Relaxed structures: MgTl2ZnF6

The amount of In in MgTl2ZnF6 was varied, by putting it in place of one Tl atom in cells of 40 and 20 atoms. In each cell the atoms and the lattice relaxed.

MgTl2ZnF6 (P4/mmm), relaxed in PBEsol (our DFT code):
{"group": "P4/mmm", "cell": {"a": 5.793, "c": 4.095}, "sites": [["F", "1b", 0, 0, 0.5], ["F", "1d", 0.5, 0.5, 0.5], ["F", "4j", 0.2477, 0.2477, 0], ["Mg", "1a", 0, 0, 0], ["Tl", "2e", 0, 0.5, 0.5], ["Zn", "1c", 0.5, 0.5, 0]]}

MgTl2ZnF6 (P4/mmm), relaxed in r2SCAN (our DFT code):
{"group": "P4/mmm", "cell": {"a": 5.8, "c": 4.099}, "sites": [["F", "1b", 0, 0, 0.5], ["F", "1d", 0.5, 0.5, 0.5], ["F", "4j", 0.2473, 0.2473, 0], ["Mg", "1a", 0, 0, 0], ["Tl", "2e", 0, 0.5, 0.5], ["Zn", "1c", 0.5, 0.5, 0]]}

MgTl2ZnF6 (P4/mmm), relaxed in r2SCAN+SOC (our DFT code):
{"group": "P4/mmm", "cell": {"a": 5.798, "c": 4.097}, "sites": [["F", "1b", 0, 0, 0.5], ["F", "1d", 0.5, 0.5, 0.5], ["F", "4j", 0.2473, 0.2473, 0], ["Mg", "1a", 0, 0, 0], ["Tl", "2e", 0, 0.5, 0.5], ["Zn", "1c", 0.5, 0.5, 0]]}

MgTl2ZnF6 (P4/mmm), relaxed in LDA (CP2K):
{"group": "P4/mmm", "cell": {"a": 5.729, "c": 4.04}, "sites": [["F", "1b", 0, 0, 0.5], ["F", "1d", 0.5, 0.5, 0.5], ["F", "4j", 0.2484, 0.2484, 0], ["Mg", "1a", 0, 0, 0], ["Tl", "2e", 0, 0.5, 0.5], ["Zn", "1c", 0.5, 0.5, 0]]}

In substituting for Tl in MgTl2ZnF6 (P4/mmm), 12.5% In, relaxed in HSE06 (our DFT code):
{"group": "Fmmm", "cell": {"a": 11.694, "b": 11.695, "c": 16.532}, "sites": [["F", "8c", 0, 0.25, 0.25], ["F", "8d", 0.25, 0, 0.25], ["F", "8g", 0.2497, 0, 0], ["F", "8h", 0, 0.2496, 0], ["F", "32p", 0.1233, 0.1263, 0.1249], ["F", "32p", 0.1236, 0.1265, 0.3751], ["In", "4a", 0, 0, 0], ["Mg", "16m", 0, 0.2499, 0.1249], ["Tl", "4b", 0, 0, 0.5], ["Tl", "8e", 0.25, 0.25, 0], ["Tl", "8f", 0.25, 0.25, 0.25], ["Tl", "8i", 0, 0, 0.25], ["Zn", "16n", 0.2498, 0, 0.1249]]}

In substituting for Tl in MgTl2ZnF6 (P4/mmm), 12.5% In, relaxed in PBEsol (our DFT code):
{"group": "Fmmm", "cell": {"a": 11.583, "b": 11.584, "c": 16.376}, "sites": [["F", "8c", 0, 0.25, 0.25], ["F", "8d", 0.25, 0, 0.25], ["F", "8g", 0.2495, 0, 0], ["F", "8h", 0, 0.2496, 0], ["F", "32p", 0.1236, 0.1259, 0.1248], ["F", "32p", 0.1239, 0.1262, 0.3751], ["In", "4a", 0, 0, 0], ["Mg", "16m", 0, 0.2499, 0.1249], ["Tl", "4b", 0, 0, 0.5], ["Tl", "8e", 0.25, 0.25, 0], ["Tl", "8f", 0.25, 0.25, 0.25], ["Tl", "8i", 0, 0, 0.25], ["Zn", "16n", 0.2498, 0, 0.1249]]}

In substituting for Tl in MgTl2ZnF6 (P4/mmm), 12.5% In, relaxed in r2SCAN (our DFT code):
{"group": "Fmmm", "cell": {"a": 11.598, "b": 11.598, "c": 16.391}, "sites": [["F", "8c", 0, 0.25, 0.25], ["F", "8d", 0.25, 0, 0.25], ["F", "8g", 0.2497, 0, 0], ["F", "8h", 0, 0.2497, 0], ["F", "32p", 0.1235, 0.1262, 0.1249], ["F", "32p", 0.1237, 0.1264, 0.3751], ["In", "4a", 0, 0, 0], ["Mg", "16m", 0, 0.2499, 0.125], ["Tl", "4b", 0, 0, 0.5], ["Tl", "8e", 0.25, 0.25, 0], ["Tl", "8f", 0.25, 0.25, 0.25], ["Tl", "8i", 0, 0, 0.2501], ["Zn", "16n", 0.2499, 0, 0.125]]}

In substituting for Tl in MgTl2ZnF6 (P4/mmm), 12.5% In, relaxed in r2SCAN+SOC (our DFT code):
{"group": "Fmmm", "cell": {"a": 11.594, "b": 11.595, "c": 16.386}, "sites": [["F", "8c", 0, 0.25, 0.25], ["F", "8d", 0.25, 0, 0.25], ["F", "8g", 0.2497, 0, 0], ["F", "8h", 0, 0.2497, 0], ["F", "32p", 0.1235, 0.1262, 0.1249], ["F", "32p", 0.1237, 0.1264, 0.375], ["In", "4a", 0, 0, 0], ["Mg", "16m", 0, 0.25, 0.125], ["Tl", "4b", 0, 0, 0.5], ["Tl", "8e", 0.25, 0.25, 0], ["Tl", "8f", 0.25, 0.25, 0.25], ["Tl", "8i", 0, 0, 0.2501], ["Zn", "16n", 0.2499, 0, 0.125]]}

In substituting for Tl in MgTl2ZnF6 (P4/mmm), 25% In, relaxed in HSE06 (our DFT code):
{"group": "Fmmm", "cell": {"a": 8.264, "b": 11.691, "c": 11.692}, "sites": [["F", "8h", 0, 0.2497, 0], ["F", "8i", 0, 0, 0.2497], ["F", "32p", 0.2497, 0.1234, 0.1264], ["In", "4a", 0, 0, 0], ["Mg", "8d", 0.25, 0, 0.25], ["Tl", "4b", 0, 0, 0.5], ["Tl", "8c", 0, 0.25, 0.25], ["Zn", "8e", 0.25, 0.25, 0]]}

In substituting for Tl in MgTl2ZnF6 (P4/mmm), 25% In, relaxed in PBEsol (our DFT code):
{"group": "Fmmm", "cell": {"a": 8.186, "b": 11.58, "c": 11.582}, "sites": [["F", "8h", 0, 0.2496, 0], ["F", "8i", 0, 0, 0.2497], ["F", "32p", 0.2496, 0.1237, 0.126], ["In", "4a", 0, 0, 0], ["Mg", "8d", 0.25, 0, 0.25], ["Tl", "4b", 0, 0, 0.5], ["Tl", "8c", 0, 0.25, 0.25], ["Zn", "8e", 0.25, 0.25, 0]]}

In substituting for Tl in MgTl2ZnF6 (P4/mmm), 25% In, relaxed in r2SCAN (our DFT code):
{"group": "Fmmm", "cell": {"a": 8.194, "b": 11.595, "c": 11.597}, "sites": [["F", "8h", 0, 0.2497, 0], ["F", "8i", 0, 0, 0.2497], ["F", "32p", 0.2497, 0.1235, 0.1262], ["In", "4a", 0, 0, 0], ["Mg", "8d", 0.25, 0, 0.25], ["Tl", "4b", 0, 0, 0.5], ["Tl", "8c", 0, 0.25, 0.25], ["Zn", "8e", 0.25, 0.25, 0]]}

In substituting for Tl in MgTl2ZnF6 (P4/mmm), 25% In, relaxed in r2SCAN+SOC (our DFT code):
{"group": "Fmmm", "cell": {"a": 8.192, "b": 11.592, "c": 11.594}, "sites": [["F", "8h", 0, 0.2497, 0], ["F", "8i", 0, 0, 0.2497], ["F", "32p", 0.2497, 0.1235, 0.1262], ["In", "4a", 0, 0, 0], ["Mg", "8d", 0.25, 0, 0.25], ["Tl", "4b", 0, 0, 0.5], ["Tl", "8c", 0, 0.25, 0.25], ["Zn", "8e", 0.25, 0.25, 0]]}

In substituting for Tl in MgTl2ZnF6 (P4/mmm), 25% In, relaxed in LDA (CP2K):
{"group": "Fmmm", "cell": {"a": 8.075, "b": 11.448, "c": 11.454}, "sites": [["F", "8h", 0, 0.2496, 0], ["F", "8i", 0, 0, 0.2498], ["F", "32p", 0.2495, 0.124, 0.1256], ["In", "4a", 0, 0, 0], ["Mg", "8d", 0.25, 0, 0.25], ["Tl", "4b", 0, 0, 0.5], ["Tl", "8c", 0, 0.25, 0.25], ["Zn", "8e", 0.25, 0.25, 0]]}
